Relaxed crystal structures

RbSiH3 (P21/m), relaxed in r2SCAN+rVV10:
{"group": "P2_1/m", "cell": {"a": 4.891, "b": 5.431, "c": 7.001, "beta": 108.83}, "sites": [["Rb", "2e", 0.113, 0.25, 0.2493], ["Si", "2e", 0.4276, 0.25, 0.8176], ["H", "2e", 0.1242, 0.25, 0.837], ["H", "4f", 0.3534, 0.043, 0.6576]]}

CsBeH3 (Pmmn), relaxed in r2SCAN+rVV10:
{"group": "Pmmn", "origin": 2, "cell": {"a": 5.453, "b": 6.021, "c": 5.132}, "sites": [["Cs", "2a", 0.25, 0.25, 0.1003], ["Be", "2b", 0.25, 0.75, 0.4809], ["H", "2b", 0.25, 0.75, 0.2079], ["H", "4e", 0.25, 0.5488, 0.6194]]}

CsBeH3 (Immm), relaxed in r2SCAN+rVV10:
{"group": "Immm", "cell": {"a": 5.942, "b": 7.524, "c": 8.351}, "sites": [["Cs", "4i", 0, 0, 0.2586], ["Be", "4g", 0, 0.3627, 0], ["H", "4j", 0.5, 0, 0.3716], ["H", "8n", 0.2028, 0.2638, 0]]}

CsZnH3 (Immm), relaxed in r2SCAN+rVV10:
{"group": "Immm", "cell": {"a": 6.081, "b": 8.083, "c": 8.57}, "sites": [["Cs", "4i", 0, 0, 0.2604], ["Zn", "4g", 0, 0.3473, 0], ["H", "4j", 0.5, 0, 0.3561], ["H", "8n", 0.2278, 0.2496, 0]]}

RbGeH3 (R3m), relaxed in r2SCAN:
{"group": "R3m", "cell": {"a": 6.519, "c": 7.438}, "sites": [["Rb", "3a", 0, 0, 0], ["Ge", "3a", 0, 0, 0.486], ["H", "9b", 0.2156, 0.7844, 0.2733]]}

RbGeH3 (R3m), relaxed in r2SCAN+rVV10:
{"group": "R3m", "cell": {"a": 5.036, "c": 13.797}, "sites": [["Rb", "3a", 0, 0, 0], ["Ge", "3a", 0, 0, 0.4883], ["H", "9b", 0.1808, 0.8192, 0.2177]]}

RbGeH3 (Cm), relaxed in r2SCAN+rVV10:
{"group": "Cm", "cell": {"a": 8.38, "b": 5.435, "c": 4.915, "beta": 118.79}, "sites": [["Rb", "2a", 0, 0, 0], ["Ge", "2a", 0.492, 0, 0.5079], ["H", "2a", 0.541, 0, 0.8647], ["H", "4b", 0.1378, 0.2883, 0.5705]]}

KGeH3 (Cm), relaxed in r2SCAN+rVV10:
{"group": "Cm", "cell": {"a": 8.13, "b": 5.186, "c": 4.801, "beta": 120.09}, "sites": [["K", "2a", 0, 0, 0], ["Ge", "2a", 0.489, 0, 0.4998], ["H", "2a", 0.5396, 0, 0.8672], ["H", "4b", 0.1416, 0.2785, 0.5717]]}

CsGaH3 (R-3m), relaxed in r2SCAN:
{"group": "R-3m", "cell": {"a": 6.345, "c": 19.672}, "sites": [["Cs", "6c", 0, 0, 0.249], ["Ga", "6c", 0, 0, 0.0618], ["H", "18h", 0.1331, 0.8669, 0.0959]]}

CsGaH3 (C2/m), relaxed in r2SCAN+rVV10:
{"group": "C2/m", "cell": {"a": 11.773, "b": 5.79, "c": 8.278, "beta": 129.62}, "sites": [["Cs", "4i", 0.2416, 0, 0.2394], ["Ga", "4i", 0.4658, 0, 0.8263], ["H", "4i", 0.29, 0, 0.6436], ["H", "8j", 0.0212, 0.2784, 0.7764]]}

CsGeH3 (Cm), relaxed in r2SCAN:
{"group": "Cm", "cell": {"a": 8.998, "b": 5.773, "c": 5.226, "beta": 119}, "sites": [["Cs", "2a", 0, 0, 0], ["Ge", "2a", 0.4948, 0, 0.5149], ["H", "2a", 0.5449, 0, 0.8525], ["H", "4b", 0.1297, 0.3005, 0.5687]]}

CsGaH3 (C2/m), relaxed in r2SCAN:
{"group": "C2/m", "cell": {"a": 11.919, "b": 5.87, "c": 8.421, "beta": 128.82}, "sites": [["Cs", "4i", 0.239, 0, 0.242], ["Ga", "4i", 0.4718, 0, 0.8331], ["H", "4i", 0.3009, 0, 0.6511], ["H", "8j", 0.0296, 0.2815, 0.7887]]}

KGaH3 (P-1), relaxed in r2SCAN+rVV10:
{"group": "P-1", "cell": {"a": 6.072, "b": 5.576, "c": 7.34, "alpha": 119.46, "beta": 79.51, "gamma": 123.77}, "sites": [["K", "2i", 0.222, 0.5412, 0.7149], ["Ga", "2i", 0.1009, 0.0909, 0.1687], ["H", "2i", 0.3283, 0.4741, 0.2975], ["H", "2i", 0.2353, 0.9034, 0.1569], ["H", "2i", 0.8904, 0.0405, 0.3364]]}

CsGeH3 (Cm), relaxed in r2SCAN+rVV10:
{"group": "Cm", "cell": {"a": 8.509, "b": 5.815, "c": 4.976, "beta": 115.38}, "sites": [["Cs", "2a", 0, 0, 0], ["Ge", "2a", 0.4957, 0, 0.5189], ["H", "2a", 0.5434, 0, 0.8663], ["H", "4b", 0.1348, 0.3019, 0.5635]]}
